Relaxed structures: Gd on BeTe(001)

The contact is strained to fit the semiconductor's face, in one or more orientations, and the learned potential PET-MAD chose the terminations. DFT then relaxed each cell, with the semiconductor's middle held.

A periodic cell with two interfaces (Be30Gd24Te35), relaxed in r2SCAN:
89
Lattice="4.0024 4.0024 0 -8.0047 8.0047 0 5.0808 -1.5728 35.7911" pbc="T T T"
Te 0 2.001 0
Te -4.002 6.003 0
Te 0 6.003 0
Te -4.002 10.006 0
Be 2.001 2.001 1.415
Be -2.001 6.003 1.415
Be 2.001 6.003 1.415
Be -2.001 10.006 1.415
Te -2.001 4.002 2.83
Te 2.001 4.002 2.83
Te -6.003 8.005 2.83
Te -2.001 8.005 2.83
Be 0 4.002 4.245
Be 4.002 4.002 4.245
Be -4.002 8.005 4.245
Be 0 8.005 4.245
Te -3.992 6.012 5.615
Te 0.016 5.996 5.639
Te -0.001 1.993 5.671
Te -4.023 10.009 5.656
Be -2 5.978 7.011
Be -1.975 10.056 7.001
Be 1.979 2.07 7.142
Be 1.996 5.943 7.111
Te -1.926 8.016 8.358
Te -2.018 4.008 8.45
Te -6.12 7.944 8.541
Te 2.023 4.022 8.578
Be -3.998 8.503 9.252
Gd -0.059 3.799 10.812
Gd 0.037 7.559 10.751
Te -4.053 9.775 11.237
Gd -5.487 7.16 11.77
Te -2.493 6.053 11.858
Be 1.871 5.878 12.167
Te 0.359 1.256 12.514
Be -2.181 3.855 12.867
Gd 2.449 3.192 13.78
Gd -2.907 8.564 13.973
Gd -0.224 5.871 14.072
Gd -3.69 5.315 14.833
Gd -0.985 2.572 15.034
Gd 1.789 -0.134 15.197
Gd 1.161 4.439 17.014
Gd 3.743 1.903 17.149
Gd -1.667 7.25 17.092
Gd 1.716 7.863 18.093
Gd 4.397 5.244 18.233
Gd -0.91 10.516 18.261
Gd -0.186 5.713 19.948
Gd -2.987 8.621 20.212
Gd 2.346 3.275 20.515
Gd 5.668 3.941 21.267
Gd 2.994 6.473 21.265
Gd 0.532 9 21.312
Te -1.607 7.099 22.464
Te 1.25 2.147 23.4
Gd 0.539 5.098 23.38
Be 3.305 4.233 23.49
Te 4.885 2.231 23.635
Te 1.743 7.881 24.136
Gd -1.019 8.524 25.064
Be 2.116 4.238 25.547
Gd 5.075 4.375 25.847
Be -0.122 4.312 26.105
Te 2.981 2.476 27.231
Te -0.907 6.364 27.241
Te 7.099 2.5 27.311
Te 3.128 6.363 27.304
Be 5.066 2.419 28.704
Be -2.882 6.43 28.714
Be 1.084 6.439 28.695
Be 1.066 2.453 28.787
Te 5.081 0.43 30.112
Te 5.084 4.418 30.139
Te 1.072 4.455 30.146
Te 1.081 8.432 30.115
Be 3.08 0.428 31.546
Be -0.923 4.431 31.546
Be 3.08 4.431 31.546
Be -0.923 8.433 31.546
Te 3.08 2.43 32.961
Te 7.082 2.43 32.961
Te -0.923 6.432 32.961
Te 3.08 6.432 32.961
Be 1.078 2.43 34.376
Be 5.081 2.43 34.376
Be -2.924 6.432 34.376
Be 1.078 6.432 34.376

A periodic cell with two interfaces (Be48Gd41Te56), relaxed in r2SCAN:
145
Lattice="4.0024 8.0047 0 -8.0047 8.0047 0 1.6433 1.9004 38.8761" pbc="T T T"
Te 0 2.001 0
Te -4.002 6.003 0
Te 0 6.003 0
Te -4.002 10.006 0
Te 0 10.006 0
Te -4.002 14.008 0
Be -2.001 6.004 1.415
Be 2.001 6.004 1.415
Be -6.003 10.006 1.415
Be -2.001 10.006 1.415
Be 2.001 10.006 1.415
Be -2.001 14.008 1.415
Te -2.001 4.002 2.83
Te 2.001 4.002 2.83
Te -6.003 8.005 2.83
Te -2.001 8.005 2.83
Te 2.001 8.005 2.83
Te -2.001 12.007 2.83
Be 0 4.002 4.245
Be -4.002 8.005 4.245
Be 0 8.005 4.245
Be 4.002 8.005 4.245
Be -4.002 12.007 4.245
Be 0 12.007 4.245
Te -4.032 6.001 5.618
Te 0.079 10.011 5.606
Te 0.012 2.001 5.678
Te -0.016 5.985 5.651
Te -4.065 10.014 5.674
Te -4.037 14.021 5.676
Be -1.942 10.044 6.884
Be -2.057 5.919 7.005
Be 1.954 6.065 7.114
Be 2.051 10.048 7.117
Be -2.001 14.091 7.052
Be -6.114 9.992 7.233
Te -2.037 7.997 8.255
Te -1.966 11.982 8.293
Te 1.882 8.063 8.529
Te -1.994 4.025 8.561
Te -6.129 7.954 8.611
Te 1.907 4.13 8.677
Be -4.133 9.162 8.654
Be -3.929 11.151 9.461
Be -0.15 4.869 9.922
Be -0.245 7.998 9.887
Gd -0.153 11.055 10.624
Gd 1.929 6.552 11.202
Gd -2.914 8.674 11.194
Be -0.8 6.381 11.354
Te -3.165 11.768 11.691
Te -3.266 5.602 11.916
Be -0.209 8.29 11.938
Te 4.036 8.856 12.06
Gd -2.324 14.492 12.885
Te -0.657 9.939 13.706
Te -4.093 8.342 14.023
Te 2.782 5.716 14.182
Gd -1.165 6.803 14.184
Gd 2.004 8.7 14.401
Te -0.879 3.786 14.491
Gd -3.383 11.304 14.823
Gd -6.729 9.683 14.967
Gd 0.015 12.74 15.001
Gd -3.282 14.401 16.711
Gd 1.397 4.683 16.795
Gd -0.843 9.515 16.914
Gd -4.182 7.883 17.044
Gd 2.232 11.072 17.312
Gd -1.392 6.237 18.134
Gd 1.843 7.866 18.086
Gd -3.753 11.085 18.241
Gd -0.7 12.668 18.289
Gd 1.042 1.585 18.381
Gd 2.937 5.444 19.904
Gd 0.594 10.244 20.078
Gd -1.854 15.169 20.108
Gd -2.442 8.755 20.162
Gd -0.074 3.832 20.56
Gd -3.074 5.462 21.194
Gd 0.094 7.021 21.346
Gd 3.251 8.56 21.388
Gd -5.066 10.16 21.519
Gd -2.353 12.127 21.469
Gd -0.175 9.96 23.235
Gd 2.466 5.327 23.452
Te 0.75 2.407 23.61
Gd -2.929 7.858 23.671
Gd -2.491 15.349 23.767
Te -0.494 12.986 24.046
Gd -1.55 4.238 24.309
Te -0.1 7.047 24.526
Gd 2.552 8.67 24.865
Gd -3.123 11.18 24.872
Te -4.773 8.355 26.323
Te 2.485 4.24 26.429
Gd -0.291 9.6 26.722
Gd 0.382 13.671 27.108
Gd -3.49 14.39 27.136
Be 2.18 11.63 27.193
Gd 0.09 5.757 27.258
Gd 0.736 1.968 27.503
Te -2.015 11.819 27.702
Te 2.116 8.086 27.899
Be -0.44 7.87 29.017
Be 0.348 11.672 28.986
Be -1.425 15.959 29.029
Be -1.039 3.885 29.096
Be 4.201 7.972 29.484
Te -4.539 9.902 30.2
Te -0.277 13.889 30.257
Te -0.308 5.872 30.421
Te -0.343 9.837 30.411
Te -4.266 13.826 30.368
Te 3.659 10.037 30.598
Be -2.505 9.882 31.674
Be 1.754 5.892 31.793
Be -2.366 5.962 31.791
Be -2.326 13.852 31.778
Be -6.263 9.946 31.878
Be 1.595 9.864 31.894
Te -2.369 7.933 33.191
Te 1.648 7.871 33.24
Te -2.362 11.861 33.178
Te 1.625 11.933 33.21
Te -2.339 15.884 33.214
Te 1.676 3.929 33.254
Be -0.358 3.902 34.631
Be -4.36 7.904 34.631
Be -0.358 7.904 34.631
Be 3.645 7.904 34.631
Be -4.36 11.906 34.631
Be -0.358 11.906 34.631
Te -0.358 5.903 36.046
Te -4.36 9.905 36.046
Te -0.358 9.905 36.046
Te 3.645 9.905 36.046
Te -4.36 13.907 36.046
Te -0.358 13.907 36.046
Be -2.359 5.903 37.461
Be 1.643 5.903 37.461
Be -6.361 9.905 37.461
Be -2.359 9.905 37.461
Be 1.643 9.905 37.461
Be -2.359 13.907 37.461
